Relaxed structures from a DFT study of these cases:
- MoO2Cl2 adsorbed on a full inhibitor layer of butanal (bound by butanal → C4H7O* + H*; 3.8 per nm²) on bare C54-TiSi2(001)
- the reaction MoO2Cl2 → MoOCl2* + O* at a full inhibitor layer of butanal (bound by butanal → C4H7O* + H*; 3.8 per nm²) on bare C54-TiSi2(001)
- MoO2Cl2 adsorbed on a full inhibitor layer of butanal (bound by butanal → C4H7O* + H*; 3.8 per nm²), less one molecule per cell, on bare C54-TiSi2(001)
- the reaction MoO2Cl2 → MoO2Cl* + Cl* at a full inhibitor layer of butanal (bound by butanal → C4H7O* + H*; 3.8 per nm²), less one molecule per cell, on bare C54-TiSi2(001)

They can include metastable forms and reference structures, such as a clean host or a free molecule. Learned potentials proposed many of the starting structures, and made any amorphous part.

A slab (C20Cl2H40MoO7Si64Ti32), relaxed in r2SCAN+rVV10 with the first 48 atoms held:
166
Lattice="12.5473 0 0 -1.763 12.492 0 0 0 25" pbc="T T F"
Si 4.962 0.254 6
Ti 2.242 0.781 6
Si 12.07 1.307 6
Si 9.447 1.816 6
Ti 6.727 2.342 6
Si 4.008 2.869 6
Si 1.384 3.377 6
Ti 11.212 3.904 6
Si 8.493 4.43 6
Si 5.869 4.939 6
Ti 3.15 5.465 6
Si 0.43 5.992 6
Si 10.354 6.5 6
Ti 7.634 7.027 6
Si 4.915 7.553 6
Si 2.292 8.062 6
Ti -0.428 8.588 6
Si 9.4 9.115 6
Si 6.776 9.623 6
Ti 4.057 10.15 6
Si 1.338 10.676 6
Si -1.286 11.184 6
Ti 8.542 11.711 6
Si 5.822 12.238 6
Ti 0 0 8.127
Si 9.828 0.527 8.127
Si 7.204 1.035 8.127
Ti 4.485 1.562 8.127
Si 1.765 2.088 8.127
Si 11.689 2.596 8.127
Ti 8.97 3.123 8.127
Si 6.25 3.65 8.127
Si 3.627 4.158 8.127
Ti 0.907 4.684 8.127
Si 10.735 5.211 8.127
Si 8.112 5.719 8.127
Ti 5.392 6.246 8.127
Si 2.673 6.773 8.127
Si 0.049 7.281 8.127
Ti 9.877 7.808 8.127
Si 7.158 8.334 8.127
Si 4.534 8.842 8.127
Ti 1.815 9.369 8.127
Si -0.905 9.896 8.127
Si 9.019 10.404 8.127
Ti 6.299 10.931 8.127
Si 3.58 11.457 8.127
Si 0.956 11.965 8.127
Si 0.883 1.025 10.244
Ti 10.759 1.585 10.249
Ti 7.157 4.697 10.203
Si 4.437 5.234 10.215
Ti 0.042 10.928 10.233
Ti 6.244 0.017 10.327
Si 3.582 0.541 10.284
Si 8.044 2.163 10.312
Si 5.375 2.625 10.311
Ti 2.672 3.138 10.279
Si -0.033 3.668 10.252
Si 9.824 4.209 10.29
Si 1.859 5.707 10.316
Si 8.989 6.738 10.296
Si 6.336 7.229 10.276
Ti 3.621 7.775 10.277
Si 0.935 8.321 10.265
Si 10.771 8.851 10.303
Ti 8.069 9.368 10.32
Si 5.39 9.919 10.291
Si 2.749 10.349 10.294
Si 9.891 11.466 10.311
Si 7.176 11.99 10.314
Ti -0.87 6.235 10.352
Si 11.018 0.198 12.309
Si 10.546 3.099 12.274
Si 6.68 5.962 12.319
Si 3.406 9.121 12.338
Si 0.293 9.501 12.283
Si -0.25 12.348 12.295
Si 5.865 1.435 12.402
Si 3.003 1.734 12.365
Ti 0.43 2.268 12.378
Si 7.354 3.448 12.422
Si 2.099 4.475 12.377
Si 11.239 7.632 12.399
Si 8.401 7.938 12.37
Ti 5.901 8.588 12.433
Si 7.671 10.784 12.39
Si 4.777 11.121 12.445
Ti 2.271 11.658 12.41
Ti 4.82 4.023 12.495
Si 4.093 6.516 12.498
Ti 1.451 7.169 12.507
Ti 8.522 0.916 12.555
Si -0.359 4.859 12.579
Ti 9.365 5.543 12.683
Ti 10.267 10.126 12.676
O 9.575 2.438 13.528
O 1.272 10.193 13.522
C 12.342 0.421 13.629
H 2.923 6.792 13.587
H 4.845 7.584 13.566
H 3.691 11.495 13.616
O -1.11 11.713 13.632
C 4.39 1.812 13.71
H 7.465 8.303 13.659
C 2.125 8.958 13.724
C 6.255 11.166 13.721
C 8.665 3.594 13.772
H -0.708 5.126 14.017
O 4.582 3.157 14.129
O 8.251 0.007 14.168
O 9.646 9.738 14.374
H -0.039 2.995 14.468
O 9.13 6.204 14.494
Mo 9.959 7.846 14.465
H 5.794 9.217 14.576
H 2.107 12.401 14.662
C 4.137 0.947 14.94
C 5.954 10.264 14.918
C 12.085 0.94 15.024
Cl -0.285 7.393 14.962
H 11.009 1.077 15.181
H 1.329 2.137 15.199
C 2.439 9.007 15.207
C 0.245 2.274 15.267
C 8.414 3.651 15.258
H 7.156 5.403 15.255
H 4.977 10.561 15.323
H 3.237 1.338 15.433
H 6.284 3.887 15.424
H 4.101 7.629 15.427
H 3.02 9.925 15.386
H 6.171 0.478 15.479
H 8.339 2.611 15.612
H 7.993 10.296 15.621
H 12.422 0.187 15.744
H 9.304 4.079 15.74
C 7.185 4.42 15.732
H 1.48 9.175 15.711
H 2.534 6.94 15.808
C 5.284 0.923 15.942
C 3.14 7.847 15.901
C 6.99 10.247 16.043
H 5.545 1.959 16.18
C -0.129 2.94 16.581
H 11.342 3.114 16.632
H 6.928 9.28 16.551
H 6.881 12.344 16.61
H 0.373 3.901 16.699
Cl 9.755 7.996 16.84
H 2.914 11.62 17.013
C 6.791 11.358 17.067
C 4.905 0.179 17.215
C 7.203 4.6 17.244
H 0.149 2.3 17.421
C 3.369 8.169 17.374
H 8.058 5.209 17.548
H 4.004 9.052 17.486
H 5.803 11.292 17.531
H 6.296 5.098 17.593
H 4.021 0.622 17.679
H 7.272 3.636 17.756
H 5.714 0.21 17.946
H 3.859 7.342 17.888
H 2.424 8.371 17.882
H 7.536 11.274 17.86

A slab (C20Cl2H40MoO7Si64Ti32), relaxed in r2SCAN+rVV10 with the first 48 atoms held:
166
Lattice="12.5473 0 0 -1.763 12.492 0 0 0 25" pbc="T T F"
Si 4.962 0.254 6
Ti 2.242 0.781 6
Si 12.07 1.307 6
Si 9.447 1.816 6
Ti 6.727 2.342 6
Si 4.008 2.869 6
Si 1.384 3.377 6
Ti 11.212 3.904 6
Si 8.493 4.43 6
Si 5.869 4.939 6
Ti 3.15 5.465 6
Si 0.43 5.992 6
Si 10.354 6.5 6
Ti 7.634 7.027 6
Si 4.915 7.553 6
Si 2.292 8.062 6
Ti -0.428 8.588 6
Si 9.4 9.115 6
Si 6.776 9.623 6
Ti 4.057 10.15 6
Si 1.338 10.676 6
Si -1.286 11.184 6
Ti 8.542 11.711 6
Si 5.822 12.238 6
Ti 0 0 8.127
Si 9.828 0.527 8.127
Si 7.204 1.035 8.127
Ti 4.485 1.562 8.127
Si 1.765 2.088 8.127
Si 11.689 2.596 8.127
Ti 8.97 3.123 8.127
Si 6.25 3.65 8.127
Si 3.627 4.158 8.127
Ti 0.907 4.684 8.127
Si 10.735 5.211 8.127
Si 8.112 5.719 8.127
Ti 5.392 6.246 8.127
Si 2.673 6.773 8.127
Si 0.049 7.281 8.127
Ti 9.877 7.808 8.127
Si 7.158 8.334 8.127
Si 4.534 8.842 8.127
Ti 1.815 9.369 8.127
Si -0.905 9.896 8.127
Si 9.019 10.404 8.127
Ti 6.299 10.931 8.127
Si 3.58 11.457 8.127
Si 0.956 11.965 8.127
Si 0.898 1.028 10.221
Ti 10.767 1.58 10.245
Si -0.026 3.665 10.242
Ti 7.156 4.708 10.231
Si 4.433 5.233 10.217
Ti 0.036 10.931 10.241
Ti 6.248 0.009 10.33
Si 3.592 0.541 10.291
Si 8.051 2.15 10.305
Si 5.377 2.618 10.302
Ti 2.682 3.138 10.271
Si 9.841 4.188 10.266
Si 1.856 5.708 10.322
Si 8.985 6.776 10.313
Si 6.316 7.237 10.256
Ti 3.62 7.781 10.277
Si 0.935 8.319 10.276
Si 10.774 8.839 10.292
Ti 8.07 9.353 10.34
Si 5.384 9.923 10.262
Si 2.733 10.354 10.299
Si 9.895 11.475 10.298
Si 7.178 11.979 10.319
Ti -0.868 6.215 10.389
Si 11.023 0.188 12.324
Ti 0.459 2.246 12.337
Si 10.555 3.091 12.271
Si 6.614 6.022 12.345
Ti 5.81 8.561 12.341
Si 3.379 9.115 12.347
Si 0.31 9.528 12.293
Si -0.25 12.355 12.291
Si 5.86 1.424 12.391
Si 3.008 1.745 12.384
Si 7.364 3.409 12.395
Si 2.11 4.464 12.371
Si 11.269 7.671 12.381
Si 7.699 10.776 12.39
Si 4.788 11.067 12.444
Ti 2.285 11.665 12.419
Ti 4.825 4.012 12.484
Si 4.036 6.496 12.484
Ti 1.412 7.167 12.543
Si 8.365 7.879 12.455
Ti 8.526 0.907 12.557
Ti 9.373 5.445 12.571
Ti 10.312 10.144 12.611
Si -0.321 4.777 12.677
O 9.596 2.389 13.524
H 4.667 7.75 13.508
O 1.263 10.226 13.543
C 12.379 0.495 13.554
H 2.904 6.783 13.601
H 3.717 11.46 13.623
C 4.416 1.838 13.711
C 8.681 3.533 13.735
C 2.114 8.989 13.734
C 6.29 11.121 13.694
O -1.11 11.776 13.661
O 4.637 3.179 14.138
H -0.584 4.945 14.138
O 6.463 12.459 14.151
H 8.185 8.058 14.277
O 9.866 9.712 14.329
H 0.536 2.37 14.449
O 9.445 6.048 14.376
Mo 9.939 7.807 14.47
H 6.132 9.107 14.534
C -0.094 1.449 14.706
H 2.107 12.446 14.684
H 11.464 1.858 14.92
Cl -0.136 7.274 14.883
C 6.063 10.169 14.869
C 4.19 0.98 14.951
C 8.439 3.642 15.22
H 7.367 5.516 15.224
C 2.412 9.013 15.22
H 5.034 10.284 15.236
H 6.236 0.46 15.366
H 6.339 4.093 15.352
H 2.983 9.935 15.42
H 3.331 1.412 15.48
H 8.271 2.618 15.589
H 4.151 7.769 15.585
H 9.37 3.99 15.688
C 7.285 4.526 15.682
H 2.621 6.909 15.653
H 1.443 9.166 15.708
H 8.053 10.153 15.702
H 1.449 0.365 15.758
C 5.388 0.913 15.889
C 3.11 7.852 15.915
H 10.147 11.497 15.949
C 0.5 0.853 15.987
C 7.029 10.341 16.034
H 5.684 1.938 16.132
H 6.983 11.387 16.349
C 10.326 12.343 16.615
H 0.712 1.673 16.679
H 11.127 0.32 16.838
Cl 9.822 7.956 16.848
H 6.709 8.371 16.883
H 3.001 11.609 16.942
C 5.076 0.141 17.163
C 7.288 4.684 17.198
C 6.665 9.42 17.188
C 3.056 8.037 17.427
H 8.197 5.189 17.532
H 6.435 5.275 17.533
H 10.734 11.949 17.547
H 5.657 9.63 17.553
H 4.268 0.615 17.726
H 7.236 3.711 17.695
H 3.467 9.005 17.723
H 5.95 0.089 17.816
H 2.023 7.993 17.78
H 3.625 7.262 17.943
H 7.363 9.539 18.016

A slab (C20H40O5Si64Ti32), relaxed in r2SCAN+rVV10 with the first 48 atoms held:
161
Lattice="12.5473 0 0 -1.763 12.492 0 0 0 25" pbc="T T F"
Si 4.962 0.254 6
Ti 2.242 0.781 6
Si 12.07 1.307 6
Si 9.447 1.816 6
Ti 6.727 2.342 6
Si 4.008 2.869 6
Si 1.384 3.377 6
Ti 11.212 3.904 6
Si 8.493 4.43 6
Si 5.869 4.939 6
Ti 3.15 5.465 6
Si 0.43 5.992 6
Si 10.354 6.5 6
Ti 7.634 7.027 6
Si 4.915 7.553 6
Si 2.292 8.062 6
Ti -0.428 8.588 6
Si 9.4 9.115 6
Si 6.776 9.623 6
Ti 4.057 10.15 6
Si 1.338 10.676 6
Si -1.286 11.184 6
Ti 8.542 11.711 6
Si 5.822 12.238 6
Ti 0 0 8.127
Si 9.828 0.527 8.127
Si 7.204 1.035 8.127
Ti 4.485 1.562 8.127
Si 1.765 2.088 8.127
Si 11.689 2.596 8.127
Ti 8.97 3.123 8.127
Si 6.25 3.65 8.127
Si 3.627 4.158 8.127
Ti 0.907 4.684 8.127
Si 10.735 5.211 8.127
Si 8.112 5.719 8.127
Ti 5.392 6.246 8.127
Si 2.673 6.773 8.127
Si 0.049 7.281 8.127
Ti 9.877 7.808 8.127
Si 7.158 8.334 8.127
Si 4.534 8.842 8.127
Ti 1.815 9.369 8.127
Si -0.905 9.896 8.127
Si 9.019 10.404 8.127
Ti 6.299 10.931 8.127
Si 3.58 11.457 8.127
Si 0.956 11.965 8.127
Si 0.906 1.038 10.232
Si -0.017 3.663 10.241
Ti 7.167 4.73 10.245
Si 4.454 5.208 10.215
Si 3.595 0.531 10.313
Ti 10.755 1.615 10.255
Si 8.04 2.156 10.3
Si 5.383 2.604 10.305
Ti 2.691 3.117 10.259
Si 9.846 4.187 10.261
Si 1.866 5.679 10.283
Si 8.939 6.799 10.254
Si 6.302 7.261 10.256
Ti 3.604 7.779 10.293
Si 0.932 8.315 10.271
Si 10.801 8.827 10.256
Ti 8.07 9.37 10.341
Si 5.363 9.928 10.276
Si 2.734 10.333 10.314
Ti 0.006 10.924 10.28
Si 9.855 11.515 10.278
Ti 6.252 0 10.352
Ti 11.66 6.233 10.372
Si 7.16 11.973 10.355
Si 10.981 0.233 12.319
Si 10.58 3.14 12.31
Si 2.13 4.429 12.349
Si 0.244 9.388 12.33
Si -0.281 12.339 12.338
Si 5.888 1.434 12.413
Si 3.037 1.765 12.41
Ti 0.482 2.265 12.361
Si 7.37 3.464 12.401
Ti 9.314 5.474 12.396
Si 6.648 6.084 12.359
Si 4.052 6.38 12.379
Ti 1.478 7.088 12.423
Si 10.964 7.67 12.387
Ti 5.827 8.562 12.361
Ti 10.357 10.238 12.357
Si 7.753 10.747 12.419
Ti 2.246 11.608 12.439
Ti 4.82 3.947 12.481
Si 3.406 9.032 12.456
Si 4.751 11.05 12.464
Ti 8.528 0.952 12.559
Si -0.32 4.91 12.631
Si 8.521 8.053 12.595
C 12.337 0.51 13.548
O 9.551 2.504 13.548
H 2.973 6.749 13.523
O 1.222 10.13 13.541
H 4.491 8.309 13.565
C 4.484 1.914 13.744
C 8.753 3.769 13.7
C 1.997 8.843 13.736
C 6.295 11.07 13.695
H 3.693 11.472 13.668
O -1.253 11.704 13.661
H 8.251 8.42 14.048
H -0.456 5.359 14.085
O 6.458 12.426 14.106
O 4.749 3.241 14.205
H 0.533 2.372 14.453
H 6.118 9.108 14.632
H 3.872 0.042 14.693
C -0.089 1.445 14.713
C 6.158 10.177 14.923
C 4.216 1.055 14.976
H 11.476 1.85 14.975
H 6.643 5.01 15.096
C 8.494 3.923 15.184
H 8.059 6.041 15.249
C 2.199 8.781 15.24
H 6.258 0.509 15.371
H 3.86 7.409 15.44
H 8.245 10.234 15.406
H 5.19 10.367 15.412
H 3.372 1.512 15.508
H 2.765 9.681 15.535
H 8.038 2.991 15.554
C 7.614 5.098 15.594
H 2.289 6.661 15.645
H 1.495 0.339 15.673
H 9.467 4.003 15.69
H 1.205 8.906 15.691
C 5.41 0.937 15.914
C 2.866 7.565 15.871
C 7.289 10.344 15.929
C 0.567 0.837 15.956
H 10.182 11.509 15.976
H 5.706 1.947 16.211
H 7.263 11.367 16.312
H 0.831 1.648 16.641
C 10.42 12.339 16.642
H 7.272 8.313 16.677
H 11.244 0.326 16.929
H 3.031 11.572 16.854
C 5.088 0.095 17.14
C 7.408 5.146 17.102
C 7.196 9.334 17.062
H 6.753 5.971 17.389
C 2.99 7.736 17.38
H 6.951 4.219 17.457
H -1.666 11.929 17.541
H 8.357 5.273 17.628
H 3.588 8.618 17.623
H 6.242 9.419 17.59
H 4.262 0.524 17.713
H 5.95 0.016 17.805
H 3.469 6.87 17.839
H 2.009 7.865 17.844
H 7.995 9.475 17.792

A slab (C20H40O5Si64Ti32), relaxed in r2SCAN+rVV10 with the first 48 atoms held:
161
Lattice="12.5473 0 0 -1.763 12.492 0 0 0 25" pbc="T T F"
Si 4.962 0.254 6
Ti 2.242 0.781 6
Si 12.07 1.307 6
Si 9.447 1.816 6
Ti 6.727 2.342 6
Si 4.008 2.869 6
Si 1.384 3.377 6
Ti 11.212 3.904 6
Si 8.493 4.43 6
Si 5.869 4.939 6
Ti 3.15 5.465 6
Si 0.43 5.992 6
Si 10.354 6.5 6
Ti 7.634 7.027 6
Si 4.915 7.553 6
Si 2.292 8.062 6
Ti -0.428 8.588 6
Si 9.4 9.115 6
Si 6.776 9.623 6
Ti 4.057 10.15 6
Si 1.338 10.676 6
Si -1.286 11.184 6
Ti 8.542 11.711 6
Si 5.822 12.238 6
Ti 0 0 8.127
Si 9.828 0.527 8.127
Si 7.204 1.035 8.127
Ti 4.485 1.562 8.127
Si 1.765 2.088 8.127
Si 11.689 2.596 8.127
Ti 8.97 3.123 8.127
Si 6.25 3.65 8.127
Si 3.627 4.158 8.127
Ti 0.907 4.684 8.127
Si 10.735 5.211 8.127
Si 8.112 5.719 8.127
Ti 5.392 6.246 8.127
Si 2.673 6.773 8.127
Si 0.049 7.281 8.127
Ti 9.877 7.808 8.127
Si 7.158 8.334 8.127
Si 4.534 8.842 8.127
Ti 1.815 9.369 8.127
Si -0.905 9.896 8.127
Si 9.019 10.404 8.127
Ti 6.299 10.931 8.127
Si 3.58 11.457 8.127
Si 0.956 11.965 8.127
Ti 2.708 3.1 10.233
Si -0.001 3.644 10.233
Ti 7.184 4.714 10.213
Si 4.453 5.214 10.224
Si 8.931 6.81 10.247
Si 3.589 0.537 10.315
Si 0.906 1.032 10.256
Ti 10.756 1.616 10.26
Si 8.044 2.158 10.3
Si 5.393 2.616 10.312
Si 9.848 4.194 10.267
Si 1.873 5.671 10.305
Ti 11.652 6.256 10.331
Si 6.316 7.236 10.283
Ti 3.609 7.752 10.286
Si 0.917 8.309 10.275
Si 10.787 8.838 10.265
Ti 8.053 9.382 10.303
Si 5.377 9.911 10.291
Si 2.727 10.332 10.315
Ti 0.007 10.919 10.291
Si 9.851 11.516 10.288
Ti 6.254 0.004 10.355
Si 7.17 11.974 10.354
Si 10.993 0.241 12.317
Si 10.576 3.156 12.326
Si 2.198 4.35 12.339
Si 6.695 5.978 12.341
Si 5.897 1.447 12.412
Si 3.039 1.788 12.402
Ti 0.477 2.302 12.389
Si 7.385 3.484 12.402
Ti 9.338 5.497 12.394
Si 11.004 7.677 12.414
Ti 5.885 8.573 12.412
Si 3.37 9.078 12.353
Si 0.255 9.401 12.352
Ti 10.342 10.24 12.378
Si 7.766 10.734 12.437
Ti 2.242 11.628 12.442
Si -0.267 12.367 12.361
Ti 4.847 3.993 12.507
Si -0.236 4.949 12.459
Si 4.11 6.487 12.506
Ti 1.426 7.07 12.45
Si 8.521 8.089 12.478
Si 4.761 11.067 12.473
Ti 8.536 0.952 12.552
C 12.313 0.511 13.623
O 9.562 2.516 13.56
H 2.897 6.698 13.569
H 4.774 7.638 13.598
O 1.229 10.133 13.577
O -1.25 11.689 13.633
C 4.47 1.897 13.741
C 8.764 3.79 13.704
H 0.173 5.882 13.701
H 7.508 8.371 13.667
C 2.032 8.861 13.705
C 6.286 11.091 13.709
H 3.685 11.459 13.652
O 6.489 12.446 14.112
O 4.729 3.221 14.205
H 0.087 3.07 14.623
H 5.828 9.194 14.69
H 2.14 12.49 14.673
C 4.223 1.016 14.964
C 12.083 1.013 15.033
C 6.089 10.238 14.955
H 11.016 1.214 15.185
C 8.503 3.934 15.188
H 6.665 5.047 15.156
C 2.355 8.712 15.17
H 6.278 0.52 15.349
H 1.399 2.081 15.264
H 8.098 6.057 15.272
H 3.152 7.974 15.298
H 8.17 9.887 15.34
C 0.328 2.279 15.362
H 3.367 1.437 15.508
H 8.033 3.005 15.548
H 2.754 9.675 15.53
H 5.202 10.611 15.486
C 7.651 5.118 15.626
H 12.36 0.212 15.729
H 9.479 3.988 15.692
H 0.796 7.338 15.714
H 0.332 9.028 15.827
C 5.421 0.922 15.898
C 7.286 10.223 15.896
C 1.15 8.327 16.028
H 5.693 1.938 16.198
H 7.489 11.249 16.214
C 0.018 2.842 16.74
H 11.502 3.071 16.836
H 6.869 8.289 16.771
H 3.093 11.539 16.833
H 0.583 3.755 16.937
C 5.13 0.066 17.122
C 7.498 5.152 17.142
C 7.048 9.318 17.095
H 0.272 2.113 17.514
H 7.045 4.225 17.502
H 6.864 5.979 17.465
C 1.481 8.321 17.513
H 8.468 5.261 17.633
H 4.301 0.475 17.705
H 2.292 7.621 17.731
H 6.174 9.641 17.666
H 6 0.002 17.778
H 1.803 9.312 17.845
H 7.905 9.309 17.771
H 0.619 8.032 18.115

A slab (C20Cl2H40MoO7Si64Ti32), relaxed in r2SCAN+rVV10 with the first 48 atoms held:
166
Lattice="12.5473 0 0 -1.763 12.492 0 0 0 25" pbc="T T F"
Si 4.962 0.254 6
Ti 2.242 0.781 6
Si 12.07 1.307 6
Si 9.447 1.816 6
Ti 6.727 2.342 6
Si 4.008 2.869 6
Si 1.384 3.377 6
Ti 11.212 3.904 6
Si 8.493 4.43 6
Si 5.869 4.939 6
Ti 3.15 5.465 6
Si 0.43 5.992 6
Si 10.354 6.5 6
Ti 7.634 7.027 6
Si 4.915 7.553 6
Si 2.292 8.062 6
Ti -0.428 8.588 6
Si 9.4 9.115 6
Si 6.776 9.623 6
Ti 4.057 10.15 6
Si 1.338 10.676 6
Si -1.286 11.184 6
Ti 8.542 11.711 6
Si 5.822 12.238 6
Ti 0 0 8.127
Si 9.828 0.527 8.127
Si 7.204 1.035 8.127
Ti 4.485 1.562 8.127
Si 1.765 2.088 8.127
Si 11.689 2.596 8.127
Ti 8.97 3.123 8.127
Si 6.25 3.65 8.127
Si 3.627 4.158 8.127
Ti 0.907 4.684 8.127
Si 10.735 5.211 8.127
Si 8.112 5.719 8.127
Ti 5.392 6.246 8.127
Si 2.673 6.773 8.127
Si 0.049 7.281 8.127
Ti 9.877 7.808 8.127
Si 7.158 8.334 8.127
Si 4.534 8.842 8.127
Ti 1.815 9.369 8.127
Si -0.905 9.896 8.127
Si 9.019 10.404 8.127
Ti 6.299 10.931 8.127
Si 3.58 11.457 8.127
Si 0.956 11.965 8.127
Si -0.001 3.673 10.245
Si 4.461 5.208 10.21
Si 1.85 5.722 10.246
Si 6.326 7.243 10.238
Ti 0.054 10.923 10.228
Si 3.609 0.486 10.271
Si 0.88 1.047 10.257
Ti 10.781 1.587 10.27
Si 8.078 2.127 10.321
Si 5.394 2.583 10.296
Ti 2.7 3.097 10.26
Si 9.814 4.224 10.299
Ti 7.152 4.708 10.25
Ti -0.88 6.255 10.299
Si 8.981 6.762 10.312
Ti 3.62 7.774 10.281
Si 0.921 8.324 10.261
Si 10.756 8.874 10.331
Ti 8.053 9.376 10.311
Si 5.367 9.918 10.264
Si 2.751 10.317 10.31
Si 9.909 11.445 10.315
Ti 4.485 12.486 10.34
Si 7.167 12.001 10.353
Si 2.236 4.489 12.238
Si 11.074 0.182 12.336
Si 3.068 1.669 12.335
Si 10.714 3.214 12.276
Ti 5.814 8.54 12.337
Si 0.263 9.47 12.291
Si -0.222 12.326 12.259
Si 5.877 1.416 12.412
Si 7.417 3.41 12.41
Si 6.589 6.064 12.357
Si 4.029 6.387 12.394
Si 11.237 7.588 12.389
Si 8.392 7.924 12.369
Si 3.408 9.018 12.445
Si 7.675 10.763 12.39
Si 4.753 11.022 12.436
Ti 2.275 11.609 12.426
Ti 0.57 2.398 12.487
Ti 4.869 3.948 12.459
Si -0.189 5.019 12.459
Ti 1.46 7.106 12.457
Ti 8.611 1.072 12.694
Ti 9.367 5.541 12.691
Ti 10.27 10.132 12.791
H 4.487 8.23 13.528
O 1.258 10.132 13.519
O 9.807 2.463 13.565
H 2.978 6.747 13.563
H 3.696 11.426 13.638
C 4.409 1.827 13.714
H 0.185 5.899 13.721
C 2.02 8.841 13.744
C 6.253 11.057 13.689
O -1.009 11.7 13.681
C 8.622 3.225 13.817
C 10.324 12.356 13.844
H 8.198 8.101 14.048
O 4.569 3.171 14.135
O 6.396 12.411 14.093
Mo 9.929 7.797 14.356
O 9.228 6.003 14.48
H 6.139 9.06 14.541
O 9.796 9.688 14.545
H 2.086 12.409 14.622
Cl 0.924 2.696 14.747
C 4.14 0.942 14.93
C 6.039 10.119 14.874
C 2.256 8.823 15.241
H 5.002 10.199 15.227
C 11.617 0.036 15.251
C 8.383 3.292 15.299
H 7.268 5.119 15.334
H 6.18 0.457 15.406
H 11.409 1.103 15.403
H 3.248 1.346 15.423
H 6.265 3.678 15.408
H 8.889 12.023 15.363
H 3.834 7.369 15.546
H 2.895 9.683 15.501
H 2.208 6.705 15.633
H 8.303 2.265 15.69
H 9.302 3.711 15.731
H 1.278 9.034 15.69
H 8.015 10.221 15.712
C 7.194 4.118 15.768
C 5.295 0.852 15.916
Cl -0.87 7.438 15.881
C 2.819 7.574 15.904
C 6.982 10.29 16.057
H 0.989 0.092 16.214
H 5.544 1.866 16.24
H -1.51 10.986 16.176
C 10.826 12.047 16.324
H 6.839 11.295 16.465
H 6.896 8.23 16.732
H 2.925 11.466 16.825
C 6.723 9.237 17.126
C 3.185 12.485 17.124
C 7.168 4.224 17.287
C 2.825 7.732 17.419
H 5.692 9.278 17.486
H 6.304 4.797 17.626
H 4.092 0.402 17.667
H 8.069 4.717 17.66
H 3.396 8.614 17.721
C 10.249 12.282 17.713
H 7.114 3.235 17.752
H 1.807 7.851 17.795
H 9.308 11.74 17.841
H 4.024 12.425 17.82
H 11.811 0.851 17.882
H 3.267 6.862 17.907
H 7.383 9.373 17.983
H -1.611 11.943 18.489
